Relaxed structures: P42/nmc ZrO2(001) on R-3m BaSiF6(10-10)

4 cells of ZrO2(001) on 1 of BaSiF6(10-10), with [010] along [0001]; the film is strained by −0.8% and −3.5% in the plane and +1.1% along its normal. The learned potential PET-MAD placed the film on the substrate, for up to three pairs of terminations. DFT then relaxed up to 6 Å on each side of the interface, with the rest of the substrate held and the rest of the film rigid, and the same atoms of each slab alone.

The interface (9 Ba, 54 F, 56 O, 9 Si and 28 Zr atoms), relaxed in r2SCAN+rVV10:
156
Lattice="6.9385 0 0 0 7.1311 0 0 0 51.84" pbc="T T F"
F 4.619 7.128 6.763
F 6.694 1.175 7.421
F 6.703 5.965 7.422
Si 5.69 0.002 8.056
Ba 2.178 0.002 8.237
F 4.68 1.203 8.784
F 4.688 5.926 8.786
F 0.153 3.567 8.886
F 2.195 2.389 9.422
F 2.198 4.743 9.421
F 6.655 0.005 9.501
Si 1.205 3.567 10.166
Ba 4.721 3.567 10.202
F 2.455 0 10.923
F 0.265 2.373 10.925
F 0.264 4.763 10.923
F 2.275 3.567 11.485
F 4.457 1.182 11.6
F 4.459 5.947 11.601
Si 3.466 0 12.296
Ba 6.924 0.003 12.263
F 2.47 1.187 12.978
F 4.782 3.566 12.98
F 2.47 5.944 12.978
F 4.469 0 13.664
F 6.782 2.378 13.665
F 6.782 4.753 13.665
Ba 2.313 3.566 14.351
Si 5.782 3.566 14.351
F 0.157 0 15.038
F 4.782 2.378 15.037
F 4.782 4.753 15.037
F 2.156 1.187 15.724
F 6.782 3.566 15.722
F 2.156 5.944 15.724
Si 1.156 0 16.41
Ba 4.626 0 16.41
F 0.157 1.187 17.095
F 2.47 3.566 17.097
F 0.157 5.944 17.095
F 2.156 0 17.781
F 4.469 2.378 17.782
F 4.469 4.753 17.782
Ba 0 3.566 18.468
Si 3.469 3.566 18.468
F 4.783 0 19.155
F 2.47 2.378 19.154
F 2.47 4.753 19.154
F 6.782 1.187 19.841
F 4.469 3.566 19.839
F 6.782 5.944 19.841
Si 5.786 0.009 20.527
Ba 2.313 7.12 20.513
F 4.778 1.194 21.198
F 4.807 5.953 21.238
F 0.012 3.44 21.328
F 2.016 4.664 21.742
F 6.796 0.033 21.888
F 2.039 2.29 22.011
Si 1.089 3.562 22.637
Ba 4.527 3.578 22.626
F 2.818 6.758 23.149
F 0.093 4.801 23.267
F 0.113 2.456 23.489
F 4.658 1.079 23.893
F 2.155 3.737 23.896
F 4.686 5.906 24.423
Si 3.541 0.02 24.614
Ba 0.15 7.121 24.632
F 2.464 1.269 24.785
F 2.553 6.048 25.412
F 4.245 0.475 26.134
O 1.383 0.459 27.098
O 5.112 2.91 27.198
O 1.423 3.882 27.163
O 6.093 6.264 27.284
Zr 5.218 1.03 28.042
Zr 1.401 5.737 27.985
Zr 1.707 2.148 28.077
Zr 5.204 4.634 28.178
O 3.391 5.465 28.622
O 3.485 1.505 29.015
O 6.822 1.801 28.986
O 0.003 4.946 29.342
O 1.594 6.857 29.828
O 5.22 6.912 29.835
O 1.761 3.196 29.912
O 5.039 3.524 29.961
Zr 3.402 6.527 30.691
Zr 6.872 3.013 30.797
Zr 3.42 2.88 30.96
Zr 6.875 6.454 30.977
O 6.862 1.242 31.837
O 3.364 4.811 31.781
O 3.415 1.071 31.871
O 6.886 4.676 31.986
O 1.768 2.931 32.479
O 5.052 2.935 32.477
O 1.59 6.511 32.461
O 5.206 6.492 32.454
Zr 1.679 1.152 33.485
Zr 5.149 1.152 33.485
Zr 1.679 4.718 33.485
Zr 5.149 4.718 33.485
O 3.414 1.151 34.564
O 6.883 1.151 34.564
O 3.414 4.717 34.564
O 6.883 4.717 34.564
O 1.679 2.935 35.057
O 5.148 2.935 35.057
O 1.679 6.501 35.057
O 5.148 6.501 35.057
Zr 3.413 2.933 36.136
Zr 6.883 2.933 36.136
Zr 3.413 6.498 36.136
Zr 6.883 6.498 36.136
O 3.412 1.15 37.18
O 6.881 1.15 37.18
O 3.412 4.716 37.18
O 6.881 4.716 37.18
O 1.676 2.934 37.703
O 5.145 2.934 37.703
O 1.676 6.5 37.703
O 5.145 6.5 37.703
Zr 1.679 1.152 38.746
Zr 5.149 1.152 38.746
Zr 1.679 4.718 38.746
Zr 5.149 4.718 38.746
O 3.414 1.154 39.801
O 6.883 1.154 39.801
O 3.414 4.72 39.801
O 6.883 4.72 39.801
O 1.68 2.937 40.364
O 5.149 2.937 40.364
O 1.68 6.502 40.364
O 5.149 6.502 40.364
Zr 3.413 2.929 41.416
Zr 6.882 2.929 41.416
Zr 3.413 6.495 41.416
Zr 6.882 6.495 41.416
O 3.422 1.147 42.399
O 6.891 1.147 42.399
O 3.422 4.713 42.399
O 6.891 4.713 42.399
O 1.689 2.93 43.103
O 5.158 2.93 43.103
O 1.689 6.496 43.103
O 5.158 6.496 43.103
Zr 1.69 1.148 44.058
Zr 5.159 1.148 44.058
Zr 1.69 4.714 44.058
Zr 5.159 4.714 44.058
O 3.424 1.151 45.062
O 6.893 1.151 45.062
O 3.424 4.716 45.062
O 6.893 4.716 45.062

The strained slab of P42/nmc ZrO2(001) alone (56 O and 28 Zr atoms), relaxed in r2SCAN+rVV10:
84
Lattice="6.9385 0 0 0 7.1311 0 0 0 32" pbc="T T F"
O 5.141 0.206 7.043
O 5.14 3.772 7.043
O 1.669 2.932 7.07
O 1.673 6.498 7.07
Zr 1.672 1.116 8.012
Zr 5.142 2.011 7.972
Zr 1.672 4.681 8.012
Zr 5.141 5.577 7.973
O 3.407 1.6 8.94
O 6.875 1.597 8.943
O 3.406 5.163 8.942
O 6.876 5.165 8.94
O 5.143 3.226 9.792
O 1.672 3.407 9.815
O 5.141 6.79 9.792
O 1.673 6.974 9.817
Zr 3.401 2.915 10.777
Zr 6.883 2.914 10.778
Zr 3.401 6.479 10.778
Zr 6.883 6.48 10.777
O 3.412 1.153 11.784
O 6.871 1.152 11.785
O 3.412 4.717 11.784
O 6.872 4.719 11.784
O 1.672 2.91 12.363
O 5.142 2.917 12.367
O 1.673 6.476 12.364
O 5.141 6.482 12.367
Zr 1.674 1.129 13.389
Zr 5.143 1.129 13.389
Zr 1.674 4.694 13.389
Zr 5.143 4.694 13.389
O 3.408 1.128 14.467
O 6.878 1.128 14.467
O 3.408 4.694 14.467
O 6.878 4.694 14.467
O 1.674 2.912 14.96
O 5.143 2.912 14.96
O 1.674 6.478 14.96
O 5.143 6.478 14.96
Zr 3.408 2.91 16.039
Zr 6.877 2.91 16.039
Zr 3.408 6.475 16.039
Zr 6.877 6.475 16.039
O 3.407 1.127 17.084
O 6.876 1.127 17.084
O 3.407 4.693 17.084
O 6.876 4.693 17.084
O 1.671 2.911 17.606
O 5.14 2.911 17.606
O 1.671 6.477 17.606
O 5.14 6.477 17.606
Zr 1.674 1.129 18.649
Zr 5.143 1.129 18.649
Zr 1.674 4.694 18.649
Zr 5.143 4.694 18.649
O 3.408 1.131 19.704
O 6.877 1.131 19.704
O 3.408 4.697 19.704
O 6.877 4.697 19.704
O 1.674 2.914 20.268
O 5.144 2.914 20.268
O 1.674 6.479 20.268
O 5.144 6.479 20.268
Zr 3.408 2.906 21.32
Zr 6.877 2.906 21.32
Zr 3.408 6.471 21.32
Zr 6.877 6.471 21.32
O 3.417 1.124 22.303
O 6.886 1.124 22.303
O 3.417 4.69 22.303
O 6.886 4.69 22.303
O 1.683 2.907 23.007
O 5.152 2.907 23.007
O 1.683 6.473 23.007
O 5.152 6.473 23.007
Zr 1.684 1.125 23.961
Zr 5.153 1.125 23.961
Zr 1.684 4.691 23.961
Zr 5.153 4.691 23.961
O 3.419 1.127 24.965
O 6.888 1.127 24.965
O 3.419 4.693 24.965
O 6.888 4.693 24.965
